Relaxed structures from a DFT study of C on As's site at the Ga core of the 30° Shockley partial in GaAs (F-43m)

They can include metastable forms and reference structures, such as a clean host or a free molecule. Learned potentials proposed many of the starting structures, and made any amorphous part.

The defect in the dipole's cell (As287CGa288, charge +1), relaxed in r2SCAN:
576
Lattice="21.4436 -19.6645 0.9696 20.3312 19.6645 -0.8532 0 0 16.0337" pbc="T T T"
As 12.492 9.415 -0.359
Ga 28.728 10.212 -0.295
As 17.194 6.139 -0.182
Ga 26.454 6.942 -0.197
As 19.486 9.398 -0.165
As 26.427 9.389 -0.209
Ga 14.82 10.246 -0.245
Ga 21.802 10.209 -0.158
As 14.837 12.717 -0.233
Ga 24.113 13.477 -0.154
As 21.914 2.851 -0.065
Ga 17.261 3.687 -0.114
Ga 24.215 3.671 -0.086
As 24.151 6.122 -0.148
Ga 19.514 6.946 -0.148
As 21.803 12.663 -0.127
Ga 17.179 13.496 -0.143
As 24.134 15.931 -0.083
As 17.246 15.95 -0.061
Ga 19.573 16.783 -0.033
As 12.971 -0.457 0.142
Ga 15.217 0.415 0.056
Ga 22.041 0.4 0.052
Ga 12.99 -2.919 0.286
Ga 26.86 -2.871 0.259
As 29.293 -6.946 0.412
As 31.648 -3.606 0.425
Ga 10.732 -6.308 0.465
Ga 31.62 -6.083 0.511
As 10.759 -3.898 0.473
As 8.396 -7.017 0.589
Ga 6.098 -2.905 0.714
Ga 34.004 -2.795 0.857
As 6.132 -0.43 0.851
Ga 3.892 0.44 0.954
As 41.159 -0.415 1.064
As 34.139 -0.346 1.143
Ga 38.851 0.42 1.106
As 4.215 2.881 1.197
Ga 6.578 3.683 1.264
Ga 34.497 3.715 1.448
As 6.634 6.14 1.368
As 34.532 6.165 1.515
Ga 8.979 6.925 1.558
Ga 11.326 10.249 1.624
As 11.426 2.809 1.683
As 32.192 2.98 1.676
As 13.687 6.135 1.723
Ga 29.909 6.989 1.668
As 29.896 9.428 1.688
As 9.578 -0.623 1.763
Ga 13.743 3.677 1.799
As 27.622 6.135 1.795
Ga 16.013 6.959 1.803
As 15.992 9.419 1.775
As 22.96 9.391 1.843
Ga 18.322 10.219 1.835
Ga 25.269 10.204 1.804
As 25.262 12.654 1.832
As 18.434 2.862 1.916
As 25.382 2.853 1.921
Ga 20.746 3.674 1.928
Ga 27.673 3.683 1.868
As 20.679 6.126 1.866
Ga 22.99 6.939 1.858
As 18.333 12.675 1.864
Ga 20.654 13.491 1.885
Ga 23.02 16.774 1.949
As 30.039 -0.424 2.007
Ga 25.523 0.402 2.034
As 20.703 15.947 1.964
As 16.286 -0.413 2.116
As 23.226 -0.423 2.062
Ga 11.764 0.395 2.075
Ga 18.586 0.413 2.076
As 18.71 -16.789 2.184
Ga 21.029 -15.962 2.159
As 21.1 -13.507 2.242
As 21.046 -3.686 2.195
Ga 16.414 -2.866 2.218
Ga 23.357 -2.875 2.202
Ga 16.498 -12.674 2.297
Ga 23.422 -12.689 2.256
As 16.503 -10.224 2.327
As 23.447 -10.233 2.288
Ga 18.812 -9.408 2.286
Ga 25.772 -9.422 2.334
As 18.791 -6.955 2.272
As 25.765 -6.964 2.312
Ga 14.16 -6.157 2.349
Ga 21.103 -6.14 2.259
As 14.121 -3.703 2.305
As 28.05 -3.691 2.302
Ga 30.369 -2.844 2.343
Ga 32.18 0.629 2.348
Ga 28.089 -6.148 2.388
Ga 9.556 -3.013 2.404
As 30.448 -10.263 2.488
Ga 11.878 -9.437 2.464
As 11.864 -6.997 2.492
As 32.791 -6.94 2.546
Ga 7.235 -6.206 2.609
Ga 35.13 -6.145 2.75
As 7.25 -3.761 2.665
Ga 7.48 0.41 2.744
As 35.184 -3.687 2.837
Ga 37.539 -2.892 2.922
As 2.807 -0.425 2.956
Ga 0.518 0.42 3.002
As 37.765 -0.438 3.116
Ga 35.49 0.381 3.151
As 7.791 2.823 3.258
As 35.613 2.859 3.426
Ga 33.388 6.979 3.541
Ga 10.167 3.583 3.609
As 10.161 6.069 3.596
Ga 31.083 3.848 3.681
As 31.057 6.259 3.673
Ga 12.49 6.93 3.703
As 12.492 9.405 3.654
Ga 28.738 10.221 3.713
As 14.928 2.858 3.849
As 17.185 6.139 3.828
Ga 26.463 6.95 3.804
As 19.485 9.4 3.844
As 26.433 9.4 3.797
Ga 14.824 10.223 3.775
As 14.843 12.685 3.798
As 21.921 2.854 3.943
As 28.844 2.861 3.854
Ga 17.252 3.682 3.899
Ga 24.22 3.672 3.919
As 24.16 6.125 3.86
Ga 19.509 6.945 3.862
Ga 21.803 10.215 3.851
As 21.81 12.672 3.881
Ga 17.176 13.488 3.874
Ga 24.125 13.489 3.854
As 24.173 15.948 3.925
Ga 28.916 0.386 4.024
As 17.23 15.943 3.959
Ga 19.557 16.773 3.984
As 19.777 -0.415 4.074
As 26.637 -0.427 4.082
Ga 15.063 0.413 4.09
Ga 22.073 0.404 4.06
As 22.173 -16.785 4.157
Ga 17.575 -15.961 4.21
Ga 24.505 -15.957 4.175
As 17.583 -3.689 4.219
As 24.533 -3.696 4.23
Ga 19.884 -2.868 4.191
As 12.737 -0.434 4.197
As 17.64 -13.504 4.285
As 24.579 -13.502 4.264
Ga 19.95 -12.684 4.256
Ga 26.913 -12.691 4.331
As 19.966 -10.227 4.288
Ga 15.354 -9.413 4.344
Ga 22.283 -9.413 4.289
As 15.332 -6.965 4.337
As 22.267 -6.958 4.273
Ga 17.636 -6.141 4.278
Ga 24.587 -6.15 4.301
Ga 12.943 -2.884 4.298
Ga 26.848 -2.874 4.269
As 13.056 -10.249 4.427
As 26.948 -10.229 4.353
As 29.297 -6.94 4.416
As 31.659 -3.589 4.417
Ga 29.283 -9.415 4.465
Ga 10.674 -6.143 4.484
Ga 31.627 -6.075 4.511
As 10.639 -3.663 4.497
As 8.387 -6.996 4.599
Ga 6.164 -2.907 4.718
Ga 34.039 -2.847 4.846
As 6.391 -0.44 4.814
Ga 32.265 0.643 4.849
Ga 4.056 0.414 4.933
As 41.146 -0.427 5.107
As 34.394 -0.428 5.221
Ga 38.869 0.421 5.163
As 4.236 2.87 5.197
Ga 6.589 3.672 5.258
As 6.642 6.134 5.365
Ga 34.518 3.757 5.457
As 34.544 6.193 5.529
As 32.237 2.972 5.622
Ga 8.983 6.925 5.56
Ga 11.325 10.253 5.63
As 11.385 2.786 5.715
As 13.675 6.118 5.739
Ga 29.903 7.012 5.698
As 29.894 9.443 5.709
Ga 13.723 3.654 5.819
Ga 27.669 3.689 5.832
As 27.621 6.142 5.804
Ga 16.005 6.949 5.819
As 15.989 9.412 5.798
As 22.959 9.388 5.85
Ga 18.319 10.215 5.846
Ga 25.268 10.198 5.813
As 25.256 12.647 5.845
As 18.44 2.862 5.921
As 25.381 2.855 5.932
Ga 20.75 3.674 5.934
As 20.681 6.126 5.872
Ga 22.993 6.937 5.862
As 18.334 12.672 5.879
Ga 20.655 13.491 5.895
Ga 23.023 16.781 5.948
As 30.266 -0.352 5.989
As 20.705 15.948 5.972
As 16.31 -0.418 6.065
As 23.214 -0.422 6.096
Ga 18.603 0.412 6.051
Ga 25.505 0.405 6.074
As 18.714 -16.784 6.2
Ga 21.031 -15.955 6.175
As 21.048 -3.684 6.212
Ga 16.416 -2.871 6.212
Ga 23.36 -2.874 6.217
As 21.101 -13.5 6.253
Ga 16.513 -12.663 6.306
Ga 23.421 -12.678 6.267
As 16.509 -10.215 6.341
As 23.45 -10.222 6.297
Ga 18.818 -9.402 6.298
Ga 25.777 -9.411 6.345
As 18.793 -6.95 6.287
As 25.777 -6.951 6.32
Ga 14.166 -6.162 6.342
Ga 21.105 -6.138 6.273
As 14.123 -3.709 6.283
As 28.078 -3.666 6.301
Ga 30.4 -2.794 6.336
Ga 11.626 0.384 6.271
Ga 11.885 -9.45 6.433
As 11.87 -7.008 6.431
Ga 28.105 -6.13 6.392
As 30.448 -10.262 6.494
As 32.789 -6.935 6.553
Ga 7.23 -6.221 6.631
Ga 9.523 -3.01 6.621
As 7.225 -3.78 6.71
Ga 35.13 -6.154 6.772
As 35.178 -3.697 6.863
Ga 37.531 -2.892 6.948
As 2.835 -0.415 6.917
Ga 7.342 0.431 6.94
Ga 0.536 0.42 6.999
As 9.512 -0.616 7.248
As 37.747 -0.433 7.172
Ga 35.487 0.44 7.26
As 7.754 2.851 7.285
As 35.618 2.893 7.446
Ga 10.146 3.604 7.631
Ga 31.076 3.767 7.627
As 10.153 6.085 7.608
Ga 33.39 6.994 7.555
As 31.079 6.202 7.67
Ga 12.487 6.94 7.713
As 12.492 9.416 7.664
Ga 28.729 10.211 7.734
As 17.193 6.14 7.837
Ga 26.457 6.941 7.814
As 26.428 9.389 7.808
Ga 14.821 10.242 7.795
As 14.837 12.712 7.833
As 14.949 2.855 7.855
As 28.824 2.892 7.851
Ga 17.261 3.688 7.903
Ga 24.218 3.672 7.927
As 24.154 6.123 7.871
Ga 19.514 6.946 7.868
As 19.486 9.398 7.853
Ga 21.803 10.209 7.858
As 21.803 12.663 7.89
Ga 17.178 13.497 7.887
Ga 24.113 13.477 7.863
As 24.134 15.93 7.935
Ga 29.022 0.452 7.952
As 21.917 2.852 7.954
As 17.238 15.953 7.976
Ga 19.568 16.782 7.997
As 19.74 -0.412 8.093
As 26.733 -0.415 8.071
Ga 15.216 0.415 8.073
Ga 22.046 0.401 8.083
As 22.178 -16.785 8.167
Ga 17.594 -15.954 8.23
Ga 24.512 -15.959 8.179
As 17.568 -3.683 8.23
As 24.555 -3.682 8.238
Ga 19.873 -2.864 8.201
As 12.97 -0.457 8.158
As 17.645 -13.499 8.299
As 24.583 -13.503 8.266
Ga 19.957 -12.679 8.268
Ga 26.918 -12.699 8.334
As 19.973 -10.224 8.298
Ga 22.29 -9.407 8.299
As 15.318 -6.958 8.349
As 22.279 -6.951 8.282
Ga 17.625 -6.136 8.289
Ga 24.6 -6.139 8.309
Ga 12.989 -2.919 8.302
Ga 26.878 -2.867 8.272
As 13.037 -10.223 8.441
As 26.95 -10.233 8.36
Ga 15.346 -9.409 8.354
As 29.294 -6.941 8.425
As 31.638 -3.597 8.428
Ga 29.283 -9.416 8.472
Ga 10.732 -6.309 8.481
Ga 31.622 -6.081 8.521
As 10.759 -3.899 8.488
As 8.396 -7.018 8.612
Ga 6.098 -2.905 8.731
Ga 33.999 -2.872 8.867
As 6.131 -0.43 8.87
Ga 3.892 0.441 8.976
As 41.159 -0.417 9.133
Ga 38.85 0.417 9.212
As 4.216 2.883 9.215
As 34.301 -0.43 9.262
Ga 6.579 3.686 9.281
As 6.636 6.145 9.385
Ga 34.555 3.738 9.503
As 34.543 6.179 9.542
Ga 32.218 0.651 9.569
Ga 8.981 6.932 9.576
Ga 11.328 10.264 9.642
As 11.427 2.809 9.699
As 32.225 3.032 9.654
As 13.688 6.135 9.741
Ga 29.921 6.971 9.703
As 29.901 9.414 9.717
As 9.578 -0.623 9.775
Ga 13.742 3.677 9.817
As 27.625 6.14 9.815
Ga 16.014 6.955 9.825
As 15.996 9.414 9.804
Ga 25.269 10.202 9.821
As 25.263 12.652 9.848
As 18.434 2.861 9.932
As 25.386 2.853 9.939
Ga 20.746 3.675 9.944
Ga 27.668 3.692 9.861
As 20.679 6.126 9.882
Ga 22.99 6.94 9.873
As 22.96 9.391 9.859
Ga 18.324 10.217 9.854
As 18.337 12.672 9.886
Ga 20.657 13.487 9.905
As 20.707 15.942 9.985
Ga 23.023 16.773 9.968
As 16.283 -0.414 10.133
As 23.254 -0.417 10.089
As 30.138 -0.408 10.059
Ga 11.763 0.395 10.091
Ga 18.581 0.412 10.093
Ga 25.563 0.405 10.067
As 18.713 -16.787 10.224
Ga 21.034 -15.959 10.19
As 21.053 -3.682 10.213
Ga 16.413 -2.867 10.235
Ga 23.368 -2.87 10.22
As 21.103 -13.504 10.264
Ga 16.514 -12.668 10.321
Ga 23.426 -12.684 10.276
As 16.508 -10.22 10.346
As 23.453 -10.226 10.306
Ga 18.817 -9.403 10.305
As 18.795 -6.951 10.29
As 25.779 -6.951 10.33
Ga 21.108 -6.135 10.277
As 14.12 -3.705 10.322
As 28.082 -3.668 10.319
Ga 25.78 -9.411 10.353
Ga 14.159 -6.159 10.365
Ga 28.108 -6.131 10.406
Ga 9.556 -3.012 10.419
Ga 30.425 -2.858 10.4
As 30.451 -10.253 10.506
Ga 11.88 -9.442 10.476
As 11.864 -7.001 10.507
As 32.794 -6.918 10.565
Ga 7.235 -6.205 10.628
As 7.251 -3.76 10.681
Ga 35.117 -6.087 10.804
Ga 7.486 0.412 10.758
As 35.141 -3.606 10.933
Ga 37.51 -2.875 10.949
As 2.821 -0.427 10.984
Ga 0.536 0.419 11.042
As 37.611 -0.412 11.191
As 7.794 2.826 11.273
As 35.587 2.842 11.508
Ga 35.269 0.348 11.581
Ga 10.169 3.587 11.625
As 10.163 6.073 11.612
Ga 33.392 6.983 11.564
Ga 31.07 3.752 11.72
As 31.083 6.186 11.698
Ga 12.491 6.935 11.719
As 12.493 9.412 11.67
Ga 28.739 10.218 11.733
As 17.187 6.133 11.845
Ga 26.46 6.951 11.823
As 26.433 9.399 11.815
Ga 14.821 10.237 11.794
As 14.842 12.704 11.822
As 14.928 2.856 11.865
As 28.817 2.882 11.879
Ga 17.252 3.677 11.915
Ga 24.218 3.676 11.935
As 24.158 6.127 11.876
Ga 19.51 6.943 11.878
As 19.488 9.397 11.861
Ga 21.805 10.212 11.867
As 21.815 12.668 11.897
Ga 17.178 13.497 11.89
Ga 24.128 13.487 11.87
As 24.179 15.945 11.941
As 21.92 2.854 11.958
As 17.225 15.949 11.973
Ga 19.555 16.771 11.999
As 19.776 -0.416 12.087
As 26.725 -0.42 12.108
Ga 15.059 0.412 12.106
Ga 22.071 0.404 12.071
Ga 29.013 0.449 12.08
As 22.182 -16.785 12.182
Ga 24.512 -15.952 12.195
As 17.582 -3.689 12.235
As 24.548 -3.686 12.247
Ga 19.884 -2.868 12.206
As 12.734 -0.436 12.214
Ga 17.569 -15.98 12.253
As 17.632 -13.516 12.312
As 24.585 -13.496 12.283
Ga 19.946 -12.688 12.276
Ga 26.919 -12.681 12.349
As 19.966 -10.229 12.306
Ga 22.284 -9.411 12.306
As 22.273 -6.954 12.29
Ga 17.635 -6.142 12.295
Ga 24.595 -6.143 12.317
Ga 12.942 -2.885 12.314
Ga 26.872 -2.875 12.288
As 13.05 -10.248 12.445
As 26.959 -10.216 12.371
Ga 15.353 -9.415 12.362
As 15.33 -6.967 12.354
As 29.322 -6.909 12.435
Ga 29.295 -9.392 12.482
Ga 10.673 -6.144 12.499
Ga 31.658 -6.021 12.533
As 10.638 -3.664 12.512
As 31.736 -3.515 12.457
As 8.387 -6.999 12.616
Ga 6.168 -2.905 12.734
As 6.407 -0.44 12.83
Ga 34.081 -2.427 12.934
Ga 4.078 0.414 12.948
As 41.127 -0.429 13.123
C 34.255 -0.378 13.208
Ga 38.834 0.399 13.18
As 4.245 2.871 13.213
Ga 6.595 3.676 13.274
As 6.647 6.138 13.381
Ga 34.537 3.806 13.513
Ga 32.531 0.494 13.579
As 34.532 6.227 13.563
Ga 8.987 6.932 13.575
Ga 11.329 10.265 13.644
As 11.386 2.786 13.731
As 32.272 2.921 13.674
Ga 29.914 6.981 13.716
As 29.898 9.421 13.719
Ga 13.723 3.653 13.834
As 13.676 6.118 13.753
As 27.618 6.144 13.822
Ga 16.006 6.946 13.832
As 15.993 9.407 13.806
Ga 25.267 10.198 13.83
As 18.439 2.86 13.937
As 25.372 2.853 13.946
Ga 20.749 3.674 13.95
Ga 27.653 3.698 13.883
As 20.68 6.125 13.888
Ga 22.991 6.937 13.88
As 22.959 9.388 13.867
Ga 18.322 10.214 13.86
As 25.257 12.646 13.863
As 18.338 12.67 13.889
Ga 20.659 13.488 13.909
As 20.711 15.944 13.982
Ga 23.027 16.779 13.961
As 16.307 -0.419 14.08
As 23.216 -0.423 14.097
As 30.291 -0.39 14.076
Ga 18.599 0.411 14.064
Ga 25.51 0.401 14.075
As 18.717 -16.804 14.228
Ga 21.029 -15.958 14.194
As 21.047 -3.685 14.226
Ga 16.414 -2.872 14.227
Ga 23.359 -2.874 14.229
As 21.099 -13.503 14.272
Ga 16.512 -12.659 14.331
Ga 23.42 -12.679 14.284
As 23.45 -10.223 14.314
Ga 18.816 -9.402 14.316
As 18.792 -6.95 14.303
As 25.779 -6.951 14.337
Ga 21.104 -6.138 14.288
As 14.122 -3.71 14.299
As 28.077 -3.671 14.329
Ga 11.627 0.384 14.288
As 16.507 -10.213 14.36
Ga 25.778 -9.411 14.362
As 11.867 -7.007 14.448
Ga 14.164 -6.163 14.359
Ga 28.108 -6.134 14.411
Ga 30.411 -2.85 14.374
As 30.453 -10.253 14.51
Ga 11.88 -9.448 14.451
As 32.79 -6.918 14.57
Ga 7.229 -6.218 14.646
Ga 9.524 -3.01 14.638
As 7.226 -3.778 14.727
Ga 35.11 -6.078 14.76
As 35.157 -3.598 14.857
As 2.85 -0.417 14.921
Ga 37.524 -2.875 14.959
Ga 35.236 0.306 14.969
Ga 0.555 0.419 14.991
Ga 7.347 0.433 14.959
As 37.605 -0.416 15.138
As 9.515 -0.616 15.269
As 7.757 2.852 15.302
As 35.58 2.799 15.441
Ga 10.147 3.605 15.647
As 10.154 6.085 15.623
Ga 33.372 7.007 15.588
Ga 31.08 3.718 15.707
As 31.077 6.168 15.688
Ga 12.488 6.939 15.726
As 14.949 2.854 15.872
As 28.811 2.88 15.875
Ga 28.986 0.44 16.012
As 19.736 -0.413 16.103
As 26.699 -0.421 16.073
As 22.186 -16.788 16.178
Ga 17.545 -15.987 16.235
Ga 24.517 -15.959 16.192
As 17.566 -3.683 16.246
Ga 19.871 -2.865 16.216
As 17.629 -13.523 16.315
As 24.584 -13.504 16.281
Ga 19.941 -12.693 16.284
Ga 26.919 -12.7 16.35
As 19.965 -10.234 16.313
Ga 22.283 -9.415 16.315
As 22.272 -6.958 16.298
Ga 17.623 -6.137 16.306
Ga 24.593 -6.147 16.325
As 24.542 -3.69 16.253
As 26.949 -10.236 16.376
Ga 15.341 -9.408 16.373
As 15.316 -6.957 16.366
As 13.029 -10.213 16.461
Ga 29.282 -9.419 16.489
